Relaxed point defects in Mg2GeO4 (Pnma)

Each is one defect in a periodic cell, named by the atoms that it adds and removes. Nearby atoms may have rearranged, and its site needn't be the most stable one. Unless it was free, the lattice is the bulk crystal's, which may come from another functional.

One Mg vacancy (Ge40Mg79O160, charge -2), relaxed in r2SCAN:
279
Lattice="-10.2929 -6.0233 9.8262 10.2929 -6.0233 9.8262 0 6.0233 14.7394" pbc="T T T"
Mg -2.31 -1.491 2.522
O 0.949 -1.501 3.891
Mg -0.002 -2.992 4.891
Mg 2.818 -1.5 4.852
Mg 0.005 -0.002 4.889
O -0.937 1.502 5.941
O -3.449 -2.893 6.082
O 1.693 -2.9 6.215
O -0.63 -1.503 6.246
O 1.702 -0.105 6.219
Ge 0.98 -1.5 7.055
Mg -5.145 -3.013 7.375
Mg 5.148 -3.014 7.374
Mg -2.307 -1.501 7.407
Ge -0.972 -4.513 7.681
Ge -0.971 1.506 7.686
O -4.193 -1.5 8.389
O 0.632 -4.515 8.507
O -1.693 -3.123 8.534
O -1.696 0.116 8.537
O 0.634 1.51 8.507
O -4.505 -4.511 8.696
O 5.76 -4.506 8.703
O -6.818 -3.112 8.667
O 3.433 -3.124 8.671
O 3.447 0.123 8.669
O 0.946 -1.5 8.809
Ge -6.123 -4.521 9.511
Ge 4.164 -4.515 9.518
Mg 0.001 -6.023 9.826
Mg 7.523 -4.56 9.839
Mg 0.004 -3.005 9.83
Mg 2.835 -1.5 9.79
Mg 0.005 0.009 9.832
Mg 0.007 3.021 9.841
Mg -2.836 -4.517 9.864
Ge -4.164 -1.502 10.138
O -0.941 -4.515 10.848
O -0.949 1.505 10.848
O -3.435 -6.14 10.985
O 6.812 -6.135 11.003
O -3.434 -2.888 10.986
O 6.819 -2.908 10.993
O -5.768 -1.498 10.958
O 4.511 -1.499 10.957
O -3.445 -0.11 10.987
O 1.691 -6.138 11.125
O 1.695 -2.893 11.13
O 1.703 -0.107 11.127
O -8.375 -6.197 11.244
O -0.624 -1.502 11.155
O -6.061 -4.502 11.26
O 4.178 -4.518 11.27
Ge 0.981 -1.496 11.977
Mg -7.987 -4.544 12.244
Mg 2.309 -4.518 12.25
Mg -2.314 -7.531 12.32
Mg -5.166 -6.029 12.276
Mg 5.142 -6.024 12.277
Mg -5.143 -3.009 12.28
Mg 5.145 -3.016 12.277
Mg -2.306 -1.499 12.321
Mg -5.146 0 12.283
Mg 5.147 0 12.283
Mg 2.303 1.543 12.253
Ge -0.973 -4.519 12.598
Ge 9.304 -4.519 12.576
Ge -0.981 1.515 12.602
O -4.199 -7.525 13.3
O 6.078 -7.529 13.309
O -4.197 -1.503 13.3
O 6.086 -1.51 13.3
O -1.695 -5.91 13.445
O -9.671 -4.511 13.415
O 0.631 -4.517 13.42
O -1.692 -3.124 13.443
O -1.698 0.11 13.439
O 0.621 1.505 13.411
O -1.739 2.891 13.434
O 8.576 -5.89 13.474
O 8.59 -3.126 13.475
O -6.811 -5.904 13.614
O 3.438 -5.909 13.583
O -4.499 -4.506 13.605
O 5.767 -4.519 13.613
O -6.824 -3.117 13.59
O 3.441 -3.124 13.585
O 3.449 0.121 13.584
O 0.94 -7.532 13.718
O 0.947 -1.5 13.727
O 1.017 4.437 13.698
Ge -6.1 -4.507 14.437
Ge 4.163 -4.518 14.428
Ge 4.171 1.518 14.428
Mg 2.832 -7.534 14.709
Mg 0.003 -3.006 14.743
Mg -7.462 -1.509 14.7
Mg 2.836 -1.495 14.706
Mg 0.007 0.029 14.744
Mg -0.043 3.126 14.747
Mg 0.006 -6.034 14.754
Mg -2.832 -4.519 14.778
Mg 7.474 -4.519 14.764
Mg -2.831 1.516 14.77
Ge -4.168 -1.502 15.049
Ge 6.126 -1.515 15.049
Ge -4.18 -7.526 15.052
Ge 6.126 -7.527 15.056
O -0.964 1.502 15.75
O -0.944 -4.515 15.757
O -3.46 -8.92 15.895
O -5.785 -7.527 15.874
O 4.521 -7.525 15.875
O -3.45 -6.135 15.896
O 6.843 -6.134 15.907
O -3.443 -2.892 15.898
O 6.839 -2.907 15.902
O -5.774 -1.505 15.87
O 4.518 -1.51 15.867
O -3.451 -0.111 15.896
O 1.75 -8.898 15.986
O 1.693 -6.15 16.049
O -8.593 -2.895 16.033
O 1.699 -2.9 16.042
O 1.708 -0.113 16.041
O 1.692 3.126 16.03
O -0.618 -7.533 16.069
O -0.624 -1.504 16.063
O -6.08 -4.504 16.188
O 4.194 -4.521 16.179
O 4.212 1.501 16.178
O -0.679 4.365 16.21
Ge 0.953 4.563 16.843
Ge 0.988 -7.566 16.894
Ge 0.981 -1.501 16.884
Mg 2.296 1.553 17.143
Mg -2.295 -7.576 17.249
Mg -5.145 -6.023 17.197
Mg 5.146 -6.024 17.198
Mg -7.979 -4.511 17.16
Mg 2.304 -4.534 17.161
Mg -5.14 -3.006 17.202
Mg 5.141 -3.017 17.191
Mg -2.303 -1.489 17.231
Mg 7.98 -1.512 17.232
Mg -5.145 0.001 17.194
Mg 5.146 0 17.195
Ge -0.952 -10.586 17.549
Ge -0.98 -4.522 17.508
Ge -0.987 1.544 17.498
O 0.68 -10.39 18.182
O -4.211 -7.524 18.214
O -4.193 -1.501 18.213
O 6.081 -1.518 18.204
O 0.625 -4.519 18.328
O -1.698 -3.123 18.35
O -1.692 0.127 18.343
O 0.619 1.511 18.323
O -1.69 -9.148 18.361
O -1.708 -5.909 18.351
O 8.594 -3.127 18.359
O -1.75 2.876 18.406
O 3.452 -5.912 18.496
O -4.517 -4.513 18.525
O 5.775 -4.518 18.522
O -6.839 -3.116 18.49
O 3.444 -3.131 18.494
O -6.842 0.112 18.485
O 3.451 0.113 18.496
O -4.52 1.502 18.517
O 5.786 1.505 18.518
O 3.461 2.897 18.497
O 0.965 -7.525 18.642
O 0.945 -1.507 18.635
Ge -6.125 -4.508 19.343
Ge 4.169 -4.52 19.343
Ge -6.125 1.504 19.336
Ge 4.181 1.503 19.34
Mg 0.045 -9.15 19.645
Mg 2.832 -7.539 19.622
Mg -0.007 -6.052 19.648
Mg -0.002 -3.017 19.649
Mg -7.473 -1.504 19.628
Mg 2.833 -1.503 19.614
Mg -0.005 0.011 19.638
Mg -2.836 -4.528 19.686
Mg 7.463 -4.513 19.692
Mg -2.831 1.511 19.683
Ge -4.17 -7.54 19.965
Ge -4.162 -1.504 19.964
Ge 6.1 -1.516 19.955
O -1.016 -10.46 20.694
O -0.947 -4.522 20.665
O -0.939 1.51 20.674
O -3.449 -6.144 20.808
O -3.44 -2.899 20.807
O 6.825 -2.906 20.802
O -5.767 -1.504 20.779
O 4.5 -1.517 20.787
O -3.438 -0.113 20.809
O 6.811 -0.118 20.778
O -8.59 -2.896 20.917
O 1.693 -2.899 20.949
O -8.575 -0.133 20.918
O 1.696 -0.113 20.947
O 1.739 -8.914 20.958
O -0.62 -7.527 20.981
O 1.699 -6.133 20.953
O -0.63 -1.506 20.972
O 9.672 -1.511 20.978
O -6.085 -4.513 21.092
O 4.198 -4.52 21.092
O -6.077 1.506 21.083
O 4.2 1.503 21.092
Ge 0.981 -7.538 21.79
Ge -9.303 -1.504 21.816
Ge 0.974 -1.504 21.793
Mg -2.303 -7.566 22.139
Mg 2.307 -4.524 22.071
Mg -5.144 -3.006 22.115
Mg 5.143 -3.013 22.112
Mg -2.308 -1.505 22.142
Mg 7.988 -1.479 22.148
Mg -5.141 0.002 22.115
Mg 5.168 0.006 22.116
Mg 2.315 1.509 22.072
Ge -0.981 -4.527 22.415
O -4.177 -1.505 23.122
O 6.062 -1.521 23.132
O 8.375 0.175 23.148
O 0.625 -4.521 23.237
O -1.702 -5.916 23.265
O -1.695 -3.13 23.261
O -1.69 0.115 23.267
O 3.446 -5.913 23.405
O -4.51 -4.523 23.435
O 5.768 -4.525 23.434
O -6.818 -3.115 23.399
O 3.435 -3.134 23.406
O -6.811 0.112 23.389
O 3.436 0.118 23.407
O 0.95 -7.528 23.544
O 0.942 -1.508 23.544
Ge 4.165 -4.521 24.254
Mg 2.836 -1.505 24.528
Mg -0.006 -9.044 24.551
Mg -0.004 -6.032 24.56
Mg -2.834 -4.522 24.602
Mg -0.003 -3.018 24.562
Mg -7.522 -1.462 24.554
Ge -4.163 -1.507 24.874
Ge 6.124 -1.502 24.881
O -0.945 -4.522 25.583
O -3.446 -6.145 25.723
O -3.432 -2.899 25.721
O 6.819 -2.91 25.725
O -5.759 -1.516 25.689
O 4.506 -1.512 25.696
O -0.633 -7.532 25.885
O 1.697 -6.139 25.855
O 1.694 -2.9 25.858
O -0.631 -1.508 25.885
O 4.193 -4.522 26.003
Ge 0.972 -7.529 26.706
Ge 0.973 -1.51 26.711
Mg 2.308 -4.522 26.985
Mg -5.147 -3.009 27.018
Mg 5.146 -3.01 27.017
Ge -0.979 -4.522 27.337
O 0.631 -4.519 28.146
O -1.701 -5.918 28.173
O -1.692 -3.123 28.177
O 3.45 -3.129 28.309
O 0.938 -7.525 28.451
Mg -0.004 -6.021 29.503
Mg -2.817 -4.522 29.541
Mg 0.003 -3.03 29.501
O -0.948 -4.521 30.501
Mg 2.311 -4.532 31.87
